Relaxed surfaces of CsRbLa2Th2Ti2O12 (P1)

Miller indices refer to the conventional cell with roughly a = 5.9 Å, b = 5.9 Å, c = 8.6 Å, alpha = 90.0°, beta = 90.0°, gamma = 90.0°. A slab's termination, or an adsorbate's site, needn't be the most stable one. Unless it was free, the lattice is the bulk crystal's, which may come from another functional.

A (001) slab (4 Cs, 8 La, 48 O, 4 Rb, 8 Th and 8 Ti atoms), relaxed in r2SCAN with the first 40 atoms held:
80
Lattice="8.3229 0 0 -0.0432 8.3324 0 0 0 33.5653" pbc="T T F"
O 1.846 0.134 13.666
O 0.097 2.273 13.686
O 5.986 4.301 13.666
O 4.237 6.439 13.686
Ti 2.044 2.103 14.148
O 2.285 4.014 14.095
Ti 6.184 6.269 14.148
O 6.425 8.18 14.095
O 4.001 1.749 14.183
O 8.141 5.915 14.183
Th 6.2 2.128 14.346
Th 2.017 6.294 14.346
O 1.893 1.967 16.002
O 6.033 6.133 16.002
Cs 4.059 4.055 16.401
Rb 0.006 4.154 16.375
Cs 8.199 8.221 16.401
Rb 4.146 8.32 16.375
O 6.313 2.159 16.783
O 2.13 6.325 16.783
Th 1.92 1.991 18.436
Th 6.06 6.157 18.436
O 4.188 1.702 18.595
Ti 6.092 2.002 18.632
O 0.005 5.868 18.595
Ti 1.909 6.168 18.632
O 6.392 0.029 18.67
O 2.209 4.196 18.67
O 8.069 2.164 19.139
O 5.914 3.93 19.095
O 3.886 6.33 19.139
O 1.73 8.097 19.095
La 8.001 0.033 20.68
La 3.921 0.1 20.695
O 5.866 1.613 20.718
O 2.392 2.165 20.656
La 3.818 4.199 20.68
La 8.061 4.266 20.695
O 1.683 5.779 20.718
O 6.532 6.331 20.656
O 2.395 6.617 8.282
Th 2.072 2.146 9.823
Th 6.196 6.331 9.807
O 4.375 1.911 9.852
Ti 2.064 6.329 9.88
O 6.566 0.214 9.999
O 0.074 6.111 10.028
O 2.276 4.305 10.122
Ti 6.147 2.081 10.349
O 6.12 4.06 10.445
O 8.221 2.26 10.558
O 4.075 6.43 10.624
O 1.914 8.307 10.58
La 8.261 0.035 11.993
O 2.547 2.281 11.982
La 3.921 4.39 12.041
La 8.251 4.433 12.003
O 6.606 6.468 11.991
La 3.923 0.098 12.106
O 5.873 1.741 12.089
O 1.786 5.973 12.182
O 5.826 4.229 22.249
O 0.036 2.277 22.287
O 4.094 6.432 22.27
O 1.62 8.311 22.262
O 3.873 1.522 22.798
Ti 1.943 1.974 22.826
O 2.332 3.948 22.836
Ti 6.058 6.143 22.821
Th 1.914 6.179 22.846
O 6.473 8.051 22.767
Th 6.096 2.018 22.925
O 8.084 5.717 22.887
O 1.751 1.77 24.582
O 5.799 5.992 24.572
Rb 8.136 3.873 25.025
Rb 4.114 8.297 25.017
O 6.131 1.971 25.151
Cs 7.947 8.132 25.294
Cs 3.992 3.821 25.363

A (110) slab (3 Cs, 6 La, 36 O, 3 Rb, 6 Th and 6 Ti atoms), relaxed in r2SCAN with the first 20 atoms held:
60
Lattice="8.3326 0 0 0.1132 8.5934 0 0 0 27.1677" pbc="T T F"
O 6.061 1.59 12.351
Rb 4.179 4.28 12.397
O 2.465 6.5 12.36
Cs 0.111 4.307 12.506
La 3.952 0.01 12.609
O 2.416 2.09 12.605
O 6.168 7.047 12.632
La 8.298 8.589 12.69
O 1.993 8.584 14.127
O 0.142 2.025 14.311
O 8.293 6.601 14.325
O 6.163 4.714 14.418
Ti 2.053 2.081 14.561
Th 6.194 2.279 14.563
Th 2.164 6.37 14.628
Ti 6.319 6.567 14.616
O 2.188 3.937 14.688
O 6.593 0.061 14.817
O 4.02 1.602 14.775
O 4.39 7.031 14.778
Cs 4.251 4.258 7.928
Rb 8.245 4.173 7.961
O 1.908 1.496 8.32
O 6.834 6.651 8.283
O 6.582 1.777 8.437
O 2.008 7.093 8.566
La 8.341 8.52 8.678
La 4.01 8.553 8.783
O 4.266 2.144 10.024
O 1.868 4.652 10.101
O 4.103 6.387 10.057
Ti 6.207 2.021 10.219
O 5.909 8.53 10.206
O 6.424 3.9 10.334
Ti 2.143 6.469 10.34
Th 2.007 2.306 10.378
Th 6.337 6.29 10.4
O 8.197 1.48 10.622
O 2.553 0.034 10.693
O 0.24 7.058 10.69
O 6.531 6.544 16.633
O 1.912 1.706 16.684
Cs 4.204 4.347 16.713
Rb 0.057 4.351 16.661
La 8.114 0.048 16.828
O 6.536 2.232 16.781
O 1.999 7.059 16.799
La 4.082 0.051 16.897
O 6.149 0.083 18.334
O 4.121 6.706 18.493
O 4.32 2.029 18.566
Ti 6.286 2.247 18.562
Ti 2.084 6.62 18.588
O 0.184 6.862 18.736
O 2.061 4.767 18.767
Th 6.307 6.434 18.829
O 8.145 1.875 18.874
Th 2.045 2.183 18.869
O 6.322 4.062 18.903
O 2.205 0.007 19.001

A (1-10) slab (3 Cs, 6 La, 36 O, 3 Rb, 6 Th and 6 Ti atoms), relaxed in r2SCAN with the first 20 atoms held:
60
Lattice="8.3229 0 0 0.1122 8.5934 0 0 0 27.1481" pbc="T T F"
O 6.038 1.947 12.373
Cs 4.264 4.252 12.445
O 2.409 6.948 12.356
Rb 8.317 4.226 12.543
O 6.114 6.52 12.615
La 4.505 8.529 12.645
O 2.337 1.515 12.654
La 0.262 8.543 12.712
O 6.64 8.546 14.226
O 0.182 2.01 14.275
O 8.317 6.423 14.287
O 2.29 3.826 14.517
Ti 2.139 1.971 14.629
Th 2.263 6.259 14.573
Ti 6.414 6.456 14.587
Th 6.306 2.168 14.656
O 6.193 4.604 14.72
O 4.086 1.506 14.792
O 4.437 6.96 14.756
O 1.791 8.477 14.777
Cs 0.143 4.312 7.751
Rb 4.169 4.293 8.177
O 1.701 1.829 8.294
O 6.549 7.042 8.325
O 1.921 6.795 8.462
O 6.486 1.468 8.576
La 0.134 0.011 8.688
La 4.537 8.579 8.796
O 4.194 6.359 10.042
O 4.372 2.177 10.051
O 6.624 3.884 10.195
O 2.596 0.009 10.272
Ti 2.251 6.513 10.251
Ti 6.331 2.057 10.354
Th 2.132 2.245 10.421
O 1.971 4.641 10.367
Th 6.462 6.239 10.384
O 0.274 7.076 10.63
O 8.243 1.475 10.699
O 5.886 8.503 10.679
O 1.975 1.888 16.659
Cs 0.089 4.203 16.686
O 6.54 6.855 16.701
O 6.486 1.471 16.824
Rb 4.252 4.193 16.773
O 2.099 6.413 16.802
La 0.363 8.498 16.892
La 4.382 8.483 16.891
O 4.353 1.85 18.45
O 2.354 8.448 18.486
Ti 6.37 1.921 18.61
Ti 2.256 6.319 18.591
O 4.208 6.501 18.58
O 8.295 1.709 18.751
O 6.353 3.773 18.811
O 0.352 6.65 18.816
Th 2.19 2.1 18.863
O 2.231 4.493 18.903
Th 6.439 6.357 18.889
O 6.282 8.55 19.049

A (001) slab (4 Cs, 8 La, 48 O, 4 Rb, 8 Th and 8 Ti atoms), relaxed in r2SCAN with the first 40 atoms held:
80
Lattice="8.3229 0 0 -0.0432 8.3324 0 0 0 33.5653" pbc="T T F"
O 2.504 2.278 12.844
O 6.644 6.445 12.844
La 8.113 0.147 12.868
La 4.033 0.213 12.883
O 5.978 1.727 12.906
La 3.93 4.313 12.868
La 8.173 4.38 12.883
O 1.795 5.893 12.906
O 1.846 0.134 14.447
O 5.986 4.301 14.447
O 0.097 2.273 14.466
O 4.237 6.439 14.466
Ti 2.044 2.103 14.929
O 2.285 4.014 14.875
Ti 6.184 6.269 14.929
O 6.425 8.18 14.875
O 4.001 1.749 14.964
O 8.141 5.915 14.964
Th 6.2 2.128 15.126
Th 2.017 6.294 15.126
O 1.893 1.967 16.783
O 6.033 6.133 16.783
Cs 4.059 4.055 17.181
Rb 0.006 4.154 17.156
Cs 8.199 8.221 17.181
Rb 4.146 8.32 17.156
O 6.313 2.159 17.563
O 2.13 6.325 17.563
Th 1.92 1.991 19.217
Th 6.06 6.157 19.217
O 4.188 1.702 19.376
Ti 6.092 2.002 19.413
O 0.005 5.868 19.376
Ti 1.909 6.168 19.413
O 6.392 0.029 19.451
O 2.209 4.196 19.451
O 8.069 2.164 19.919
O 5.914 3.93 19.876
O 3.886 6.33 19.919
O 1.73 8.097 19.876
Cs 0.09 0.034 8.282
Cs 4.07 4.105 8.326
O 2.056 2.06 8.412
Rb 4.182 0.242 8.471
Rb 0.216 4.13 8.473
O 6.421 2.353 8.993
O 2.298 6.479 8.985
Th 2.03 2.095 10.639
O 6.631 0.1 10.738
Ti 6.217 2.128 10.747
O 0.077 5.865 10.666
Ti 2.038 6.28 10.732
Th 6.175 6.268 10.717
O 4.324 1.693 10.757
O 2.469 4.336 10.79
O 8.144 2.358 11.339
O 5.932 4.089 11.269
O 4.044 6.535 11.333
O 1.739 8.177 11.264
O 6.47 6.337 21.379
O 2.42 2.215 21.47
La 3.921 4.302 21.478
La 7.971 4.288 21.535
La 3.959 8.293 21.539
O 5.824 1.636 21.58
O 1.676 5.747 21.574
La 7.911 8.284 21.563
O 4.044 6.28 22.949
O 5.905 4.117 22.98
O 1.724 8.318 23.014
O -0.009 2.089 23.1
Ti 1.988 2.037 23.207
O 8.041 5.881 23.532
O 6.241 8.118 23.475
O 2.153 3.853 23.58
O 3.805 1.617 23.675
Ti 6.017 6.126 23.69
Th 1.873 6.152 23.74
Th 6.028 1.986 23.754
O 5.666 5.867 25.287
